Relaxed surfaces of Pb2Ti3O8 (C2/m)

Miller indices refer to the conventional cell with roughly a = 12.4 Å, b = 6.1 Å, c = 5.2 Å, beta = 110.2°. A slab's termination, or an adsorbate's site, needn't be the most stable one. Unless it was free, the lattice is the bulk crystal's, which may come from another functional.

A (100) slab (16 O, 4 Pb and 6 Ti atoms), relaxed in r2SCAN:
26
Lattice="5.1578 0 0 0 6.02 0 0 0 25.2589" pbc="T T F"
Pb 3.02 0 7.475
O 4.991 0 8.61
O 2.163 1.59 8.74
O 2.163 4.43 8.74
O 4.754 3.01 8.75
Ti 0.488 1.466 9.72
Ti 3.097 3.01 9.748
Ti 0.488 4.554 9.72
O 1.374 3.01 10.713
O 1.062 0 10.836
O 4.016 1.653 10.796
O 4.016 4.367 10.796
Pb 3.067 0 12.093
Pb 5.149 3.01 13.166
O 1.996 3.01 14.423
O 1.684 0 14.546
O 4.199 1.357 14.463
O 4.199 4.663 14.463
Ti 5.119 0 15.511
Ti 2.57 1.544 15.539
Ti 2.57 4.476 15.539
O 3.462 0 16.509
O 0.895 1.42 16.519
O 0.895 4.6 16.519
O 3.225 3.01 16.649
Pb 0.038 3.01 17.784

A (100) slab with H added as an adsorbate (1 H, 16 O, 4 Pb and 6 Ti atoms, net moment 1 μB), relaxed in r2SCAN with the first 15 atoms held:
27
Lattice="5.1578 0 0 0 6.02 0 0 0 25.2589" pbc="T T F"
Pb 3.02 0 6.225
O 4.991 0 7.36
O 2.163 1.59 7.49
O 4.754 3.01 7.5
O 2.163 4.43 7.49
Ti 0.488 1.466 8.47
Ti 3.097 3.01 8.498
Ti 0.488 4.554 8.47
O 4.016 1.653 9.546
O 1.374 3.01 9.463
O 4.016 4.367 9.546
O 1.062 0 9.586
Pb 3.067 0 10.843
Pb 5.149 3.01 11.916
O 1.996 3.01 13.173
O 1.771 0 13.338
O 4.297 1.347 13.324
O 4.297 4.673 13.324
Ti 0.199 0 14.258
Ti 2.673 1.649 14.334
Ti 2.673 4.368 14.333
O 1.017 1.402 15.37
O 1.017 4.615 15.367
O 3.551 6.018 15.444
O 3.378 3.008 15.54
H 3.376 0.004 16.387
Pb 0.193 3.01 16.616

A (100) slab with H added as an adsorbate (1 H, 16 O, 4 Pb and 6 Ti atoms, net moment 1 μB), relaxed in r2SCAN with the first 15 atoms held:
27
Lattice="5.1578 0 0 0 6.02 0 0 0 25.2589" pbc="T T F"
Pb 3.02 0 6.225
O 4.991 0 7.36
O 2.163 1.59 7.49
O 4.754 3.01 7.5
O 2.163 4.43 7.49
Ti 0.488 1.466 8.47
Ti 3.097 3.01 8.498
Ti 0.488 4.554 8.47
O 4.016 1.653 9.546
O 1.374 3.01 9.463
O 4.016 4.367 9.546
O 1.062 0 9.586
Pb 3.067 0 10.843
Pb 5.149 3.01 11.916
O 1.996 3.01 13.173
O 4.227 1.363 13.253
O 4.305 4.604 13.34
O 1.672 5.942 13.431
Ti 5.091 0.103 14.264
Ti 2.691 4.421 14.284
Ti 2.553 1.566 14.4
O 3.511 0.004 15.337
O 0.904 1.404 15.422
O 3.302 2.995 15.515
O 0.959 4.623 15.621
H 1.317 5.241 16.273
Pb 5.108 2.863 16.737

A (100) slab with H added as an adsorbate (1 H, 16 O, 4 Pb and 6 Ti atoms, net moment 1 μB), relaxed in HSE06+D4 with the first 15 atoms held:
27
Lattice="5.1578 0 0 0 6.02 0 0 0 25.2589" pbc="T T F"
Pb 3.02 0 6.225
O 4.991 0 7.36
O 2.163 1.59 7.49
O 4.754 3.01 7.5
O 2.163 4.43 7.49
Ti 0.488 1.466 8.47
Ti 3.097 3.01 8.498
Ti 0.488 4.554 8.47
O 4.016 1.653 9.546
O 1.374 3.01 9.463
O 4.016 4.367 9.546
O 1.062 0 9.586
Pb 3.067 0 10.843
Pb 5.149 3.01 11.916
O 1.996 3.01 13.173
O 4.301 1.3 13.295
O 4.259 4.643 13.315
O 1.742 5.934 13.324
Ti 0.175 5.983 14.231
Ti 2.663 1.546 14.33
Ti 2.637 4.295 14.307
O 0.98 1.346 15.337
O 1.001 4.57 15.331
O 3.542 5.95 15.417
O 3.351 3.033 15.503
H 3.391 5.963 16.361
Pb 0.165 2.971 16.56

A (100) slab with H added as an adsorbate (1 H, 16 O, 4 Pb and 6 Ti atoms, net moment 1 μB), relaxed in HSE06+D4 with the first 15 atoms held:
27
Lattice="5.1578 0 0 0 6.02 0 0 0 25.2589" pbc="T T F"
Pb 3.02 0 6.225
O 4.991 0 7.36
O 2.163 1.59 7.49
O 4.754 3.01 7.5
O 2.163 4.43 7.49
Ti 0.488 1.466 8.47
Ti 3.097 3.01 8.498
Ti 0.488 4.554 8.47
O 4.016 1.653 9.546
O 1.374 3.01 9.463
O 4.016 4.367 9.546
O 1.062 0 9.586
Pb 3.067 0 10.843
Pb 5.149 3.01 11.916
O 1.996 3.01 13.173
O 4.23 1.308 13.213
O 4.258 4.586 13.291
O 1.627 5.835 13.398
Ti 5.07 0.078 14.248
Ti 2.673 4.391 14.251
Ti 2.509 1.479 14.359
O 3.486 5.91 15.289
O 0.839 1.315 15.42
O 3.246 3.007 15.45
O 0.924 4.571 15.572
H 1.27 5.178 16.236
Pb 5.04 2.829 16.663

A (100) slab (16 O, 4 Pb and 6 Ti atoms), relaxed in HSE06+D4 with the first 15 atoms held:
26
Lattice="5.1578 0 0 0 6.02 0 0 0 25.2589" pbc="T T F"
Pb 3.02 0 6.225
O 4.991 0 7.36
O 2.163 1.59 7.49
O 4.754 3.01 7.5
O 2.163 4.43 7.49
Ti 0.488 1.466 8.47
Ti 3.097 3.01 8.498
Ti 0.488 4.554 8.47
O 4.016 1.653 9.546
O 1.374 3.01 9.463
O 4.016 4.367 9.546
O 1.062 0 9.586
Pb 3.067 0 10.843
Pb 5.149 3.01 11.916
O 1.996 3.01 13.173
O 4.192 1.354 13.225
O 4.192 4.666 13.225
O 1.673 0 13.305
Ti 5.11 0 14.258
Ti 2.562 1.543 14.283
Ti 2.562 4.477 14.283
O 3.454 0 15.241
O 0.893 1.416 15.25
O 0.893 4.604 15.25
O 3.208 3.01 15.376
Pb 0.031 3.01 16.497

A (100) slab with H added as an adsorbate (1 H, 16 O, 4 Pb and 6 Ti atoms, net moment 1 μB), relaxed in HSE06+D4 with the first 15 atoms held:
27
Lattice="5.1578 0 0 0 6.02 0 0 0 25.2589" pbc="T T F"
Pb 3.02 0 6.225
O 4.991 0 7.36
O 2.163 1.59 7.49
O 4.754 3.01 7.5
O 2.163 4.43 7.49
Ti 0.488 1.466 8.47
Ti 3.097 3.01 8.498
Ti 0.488 4.554 8.47
O 4.016 1.653 9.546
O 1.374 3.01 9.463
O 4.016 4.367 9.546
O 1.062 0 9.586
Pb 3.067 0 10.843
Pb 5.149 3.01 11.916
O 1.996 3.01 13.173
O 1.755 0 13.337
O 4.288 1.342 13.32
O 4.288 4.679 13.319
Ti 0.194 0 14.239
Ti 2.665 1.66 14.332
Ti 2.666 4.359 14.33
O 1.011 1.402 15.344
O 1.011 4.618 15.343
O 3.546 0 15.416
O 3.373 3.01 15.528
H 3.394 0.002 16.359
Pb 0.189 3.011 16.583
